Relaxed structures: Fm-3m Pt(100) on P4/mmm TiAl(001)

5 cells of Pt(100) on 5 of TiAl(001), with [03-1] along [120]; the film is strained by +0.8% and +0.8% in the plane and −1.3% along its normal. The learned potential PET-MAD placed the film on the substrate, for up to three pairs of terminations. DFT then relaxed up to 6 Å on each side of the interface, with the rest of the substrate held and the rest of the film rigid, and the same atoms of each slab alone.

The interface (Al15Pt30Ti15), relaxed in r2SCAN+rVV10:
60
Lattice="2.8062 5.6124 0 -5.6124 2.8062 0 0 0 35.84" pbc="T T F"
Al -1.406 1.404 7.025
Al -4.212 4.21 7.025
Al -1.406 4.21 7.025
Al 1.4 4.21 7.025
Al -1.406 7.016 7.025
Ti -0.001 0 8.937
Ti -2.808 2.806 8.937
Ti -0.001 2.806 8.937
Ti -2.808 5.612 8.937
Ti -0.002 5.612 8.937
Al -1.405 1.403 10.976
Al -4.211 4.209 10.976
Al -1.405 4.209 10.976
Al 1.402 4.209 10.976
Al -1.405 7.015 10.976
Ti 0.001 0.005 13.006
Ti -2.795 2.814 12.966
Ti -0.015 2.798 12.966
Ti -2.811 5.607 13.006
Ti -0.002 5.612 13.007
Al -1.412 1.461 15.043
Al -4.212 4.209 15.024
Al -1.397 4.151 15.042
Al 1.35 4.161 14.969
Al -1.354 7.063 14.968
Ti 2.717 5.518 16.878
Ti -0.001 5.613 16.931
Ti -2.72 5.703 16.876
Ti -2.975 2.947 17.25
Ti 0.163 2.666 17.255
Pt 0.912 4.493 18.964
Pt -0.937 6.74 18.957
Pt 0.28 0.631 19.141
Pt -3.112 4.989 19.139
Pt -1.413 2.81 19.186
Pt 0.57 2.562 21.149
Pt -3.4 3.058 21.148
Pt -1.123 4.79 21.088
Pt 1.1 6.442 21.088
Pt -2.817 7.019 21.093
Pt 0.257 0.564 23.066
Pt -1.415 2.81 23.059
Pt 0.827 4.504 23.057
Pt -3.085 5.055 23.066
Pt -0.849 6.729 23.056
Pt 0.55 2.529 24.98
Pt -3.378 3.09 24.98
Pt -1.133 4.774 24.98
Pt 1.111 6.458 24.98
Pt -2.817 7.019 24.98
Pt 0.271 0.564 26.914
Pt -1.413 2.809 26.914
Pt 0.832 4.493 26.914
Pt -3.097 5.054 26.914
Pt -0.852 6.738 26.914
Pt 0.55 2.529 28.8
Pt -3.378 3.09 28.8
Pt -1.133 4.774 28.8
Pt 1.112 6.457 28.8
Pt -2.817 7.019 28.8

The strained slab of Fm-3m Pt(100) alone (Pt30), relaxed in r2SCAN+rVV10:
30
Lattice="2.8062 5.6124 0 -5.6124 2.8062 0 0 0 23.04" pbc="T T F"
Pt 0.269 0.565 6.735
Pt -1.416 2.809 6.737
Pt 0.829 4.493 6.735
Pt -3.101 5.053 6.734
Pt -0.854 6.737 6.736
Pt 0.547 2.528 8.62
Pt -3.38 3.087 8.62
Pt -1.136 4.772 8.619
Pt 1.109 6.455 8.619
Pt -2.82 7.017 8.618
Pt 0.265 0.562 10.554
Pt -1.419 2.807 10.554
Pt 0.826 4.492 10.553
Pt -3.102 5.052 10.554
Pt -0.857 6.735 10.553
Pt 0.547 2.528 12.486
Pt -3.381 3.089 12.486
Pt -1.136 4.773 12.486
Pt 1.108 6.456 12.486
Pt -2.82 7.018 12.486
Pt 0.268 0.562 14.421
Pt -1.416 2.807 14.421
Pt 0.829 4.491 14.421
Pt -3.1 5.052 14.421
Pt -0.855 6.736 14.421
Pt 0.547 2.527 16.306
Pt -3.381 3.088 16.306
Pt -1.136 4.772 16.306
Pt 1.109 6.456 16.306
Pt -2.82 7.017 16.306

The interface (Al15Pt30Ti15), relaxed in r2SCAN+rVV10:
60
Lattice="2.8062 5.6124 0 -5.6124 2.8062 0 0 0 35.84" pbc="T T F"
Ti -2.811 2.805 7.043
Ti -0.005 2.805 7.043
Ti -2.811 5.611 7.043
Ti -0.005 5.611 7.043
Ti 2.801 5.611 7.043
Al -1.404 1.406 8.963
Al -4.211 4.212 8.963
Al -1.404 4.212 8.963
Al 1.402 4.212 8.963
Al -1.404 7.018 8.963
Ti -0.001 0 10.981
Ti -2.808 2.806 10.981
Ti -0.001 2.806 10.981
Ti -2.808 5.612 10.981
Ti -0.001 5.612 10.981
Al -1.407 1.406 12.987
Al -4.207 4.207 12.987
Al -1.407 4.206 12.987
Al 1.402 4.21 12.975
Al -1.401 7.019 12.987
Ti 0.026 2.805 15
Ti -2.806 5.64 15.001
Ti -0.003 5.586 15
Ti 2.779 5.615 15.001
Ti -2.808 2.808 15.052
Al -1.385 1.476 16.993
Al -4.232 4.138 16.999
Al -1.475 4.23 16.996
Al -1.33 6.996 16.996
Al 1.406 4.212 17.389
Pt -2.803 2.811 18.691
Pt 1.076 2.296 19.149
Pt -0.513 4.551 19.145
Pt 1.745 6.138 19.146
Pt -2.283 6.689 19.15
Pt -0.883 2.533 21.075
Pt -4.718 3.096 21.077
Pt -2.518 4.732 21.076
Pt -0.275 6.509 21.075
Pt 1.408 4.219 21.152
Pt -1.111 0.576 23.027
Pt 1.122 2.248 23.027
Pt -2.8 2.815 23.037
Pt -0.562 4.504 23.027
Pt -2.233 6.738 23.027
Pt -0.837 2.534 24.942
Pt -4.765 3.095 24.942
Pt 1.408 4.218 24.942
Pt -2.52 4.779 24.942
Pt -0.275 6.463 24.942
Pt -1.116 0.569 26.876
Pt -2.8 2.814 26.876
Pt -0.555 4.497 26.876
Pt -4.484 5.059 26.876
Pt -2.239 6.742 26.876
Pt -0.837 2.534 28.762
Pt -4.765 3.095 28.762
Pt 1.408 4.217 28.762
Pt -2.52 4.778 28.762
Pt -0.275 6.462 28.762
